Relaxed structures from a DFT study of a single Cu adatom on Cu(111) with Pb in a quarter of its top layer

They can include metastable forms and reference structures, such as a clean host or a free molecule. Learned potentials proposed many of the starting structures, and made any amorphous part.

A clean slab (Cu60Pb4), relaxed in r2SCAN+rVV10 with the first 32 atoms held:
64
Lattice="10.0709 0 0 5.0354 8.7217 0 0 0 21.7" pbc="T T F"
Cu 1.259 0.727 2
Cu 3.777 0.727 2
Cu 6.294 0.727 2
Cu 8.812 0.727 2
Cu 2.518 2.907 2
Cu 5.035 2.907 2
Cu 7.553 2.907 2
Cu 10.071 2.907 2
Cu 3.777 5.088 2
Cu 6.294 5.088 2
Cu 8.812 5.088 2
Cu 11.33 5.088 2
Cu 5.035 7.268 2
Cu 7.553 7.268 2
Cu 10.071 7.268 2
Cu 12.589 7.268 2
Cu 2.518 1.454 4.056
Cu 5.035 1.454 4.056
Cu 7.553 1.454 4.056
Cu 10.071 1.454 4.056
Cu 3.777 3.634 4.056
Cu 6.294 3.634 4.056
Cu 8.812 3.634 4.056
Cu 11.33 3.634 4.056
Cu 5.035 5.814 4.056
Cu 7.553 5.814 4.056
Cu 10.071 5.814 4.056
Cu 12.589 5.814 4.056
Cu 6.294 7.995 4.056
Cu 8.812 7.995 4.056
Cu 11.33 7.995 4.056
Cu 13.848 7.995 4.056
Cu 0.014 0.008 6.103
Cu 2.504 0.008 6.103
Cu 5.05 0.008 6.103
Cu 7.539 0.008 6.103
Cu 1.259 2.164 6.103
Cu 3.777 2.18 6.084
Cu 6.294 2.164 6.103
Cu 8.812 2.18 6.084
Cu 2.532 4.369 6.103
Cu 5.021 4.369 6.103
Cu 7.567 4.369 6.103
Cu 10.057 4.369 6.103
Cu 3.777 6.525 6.103
Cu 6.294 6.541 6.084
Cu 8.812 6.525 6.103
Cu 11.33 6.541 6.084
Cu 3.777 0.728 8.104
Cu 8.812 0.728 8.104
Cu 2.519 2.907 8.104
Cu 5.034 2.907 8.104
Cu 7.554 2.907 8.104
Cu 10.07 2.907 8.104
Cu 6.294 5.089 8.104
Cu 11.33 5.089 8.104
Cu 5.037 7.267 8.104
Cu 7.552 7.267 8.104
Cu 10.072 7.267 8.104
Cu 12.588 7.267 8.104
Pb 1.259 0.727 9.117
Pb 6.294 0.727 9.117
Pb 3.777 5.088 9.117
Pb 8.812 5.088 9.117

A clean slab (Cu60Pb4), relaxed in PBEsol with the first 32 atoms held:
64
Lattice="10.08 0 0 5.04 8.7295 0 0 0 21.7195" pbc="T T F"
Cu 1.26 0.727 2.002
Cu 3.78 0.727 2.002
Cu 6.3 0.727 2.002
Cu 8.82 0.727 2.002
Cu 2.52 2.91 2.002
Cu 5.04 2.91 2.002
Cu 7.56 2.91 2.002
Cu 10.08 2.91 2.002
Cu 3.78 5.092 2.002
Cu 6.3 5.092 2.002
Cu 8.82 5.092 2.002
Cu 11.34 5.092 2.002
Cu 5.04 7.275 2.002
Cu 7.56 7.275 2.002
Cu 10.08 7.275 2.002
Cu 12.6 7.275 2.002
Cu 2.52 1.455 4.059
Cu 5.04 1.455 4.059
Cu 7.56 1.455 4.059
Cu 10.08 1.455 4.059
Cu 3.78 3.637 4.059
Cu 6.3 3.637 4.059
Cu 8.82 3.637 4.059
Cu 11.34 3.637 4.059
Cu 5.04 5.82 4.059
Cu 7.56 5.82 4.059
Cu 10.08 5.82 4.059
Cu 12.6 5.82 4.059
Cu 6.3 8.002 4.059
Cu 8.82 8.002 4.059
Cu 11.34 8.002 4.059
Cu 13.86 8.002 4.059
Cu 0.014 0.008 6.106
Cu 2.506 0.008 6.106
Cu 5.054 0.008 6.106
Cu 7.546 0.008 6.106
Cu 1.26 2.167 6.106
Cu 3.78 2.182 6.089
Cu 6.3 2.167 6.106
Cu 8.82 2.182 6.089
Cu 2.534 4.373 6.106
Cu 5.026 4.373 6.106
Cu 7.574 4.373 6.106
Cu 10.066 4.373 6.106
Cu 3.78 6.531 6.106
Cu 6.3 6.547 6.089
Cu 8.82 6.531 6.106
Cu 11.34 6.547 6.089
Cu 3.78 0.729 8.108
Cu 8.82 0.729 8.108
Cu 2.521 2.909 8.108
Cu 5.039 2.909 8.108
Cu 7.561 2.909 8.108
Cu 10.079 2.909 8.108
Cu 6.3 5.094 8.108
Cu 11.34 5.094 8.108
Cu 5.041 7.274 8.108
Cu 7.559 7.274 8.108
Cu 10.081 7.274 8.108
Cu 12.599 7.274 8.108
Pb 1.26 0.727 9.096
Pb 6.3 0.727 9.096
Pb 3.78 5.092 9.096
Pb 8.82 5.092 9.096

A clean slab (Cu60Pb4), relaxed in RPBE with the first 32 atoms held:
64
Lattice="10.3891 0 0 5.1946 8.9972 0 0 0 22.3857" pbc="T T F"
Cu 1.299 0.75 2.063
Cu 3.896 0.75 2.063
Cu 6.493 0.75 2.063
Cu 9.091 0.75 2.063
Cu 2.597 2.999 2.063
Cu 5.194 2.999 2.063
Cu 7.792 2.999 2.063
Cu 10.389 2.999 2.063
Cu 3.896 5.248 2.063
Cu 6.493 5.248 2.063
Cu 9.091 5.248 2.063
Cu 11.688 5.248 2.063
Cu 5.195 7.498 2.063
Cu 7.792 7.498 2.063
Cu 10.389 7.498 2.063
Cu 12.986 7.498 2.063
Cu 2.597 1.5 4.184
Cu 5.195 1.5 4.184
Cu 7.792 1.5 4.184
Cu 10.389 1.5 4.184
Cu 3.896 3.749 4.184
Cu 6.493 3.749 4.184
Cu 9.091 3.749 4.184
Cu 11.688 3.749 4.184
Cu 5.195 5.998 4.184
Cu 7.792 5.998 4.184
Cu 10.389 5.998 4.184
Cu 12.986 5.998 4.184
Cu 6.493 8.248 4.184
Cu 9.091 8.248 4.184
Cu 11.688 8.248 4.184
Cu 14.285 8.248 4.184
Cu 0.015 0.009 6.289
Cu 2.582 0.009 6.289
Cu 5.209 0.009 6.289
Cu 7.777 0.009 6.289
Cu 1.299 2.232 6.289
Cu 3.896 2.249 6.272
Cu 6.493 2.232 6.289
Cu 9.091 2.249 6.272
Cu 2.612 4.507 6.289
Cu 5.18 4.507 6.289
Cu 7.807 4.507 6.289
Cu 10.374 4.507 6.289
Cu 3.896 6.731 6.289
Cu 6.493 6.748 6.272
Cu 9.091 6.731 6.289
Cu 11.688 6.748 6.272
Cu 3.896 0.752 8.348
Cu 9.091 0.752 8.348
Cu 2.599 2.998 8.348
Cu 5.193 2.998 8.348
Cu 7.793 2.998 8.348
Cu 10.388 2.998 8.348
Cu 6.493 5.25 8.348
Cu 11.688 5.25 8.348
Cu 5.196 7.497 8.348
Cu 7.79 7.497 8.348
Cu 10.391 7.497 8.348
Cu 12.985 7.497 8.348
Pb 1.299 0.75 9.4
Pb 6.493 0.75 9.4
Pb 3.896 5.248 9.4
Pb 9.091 5.248 9.4
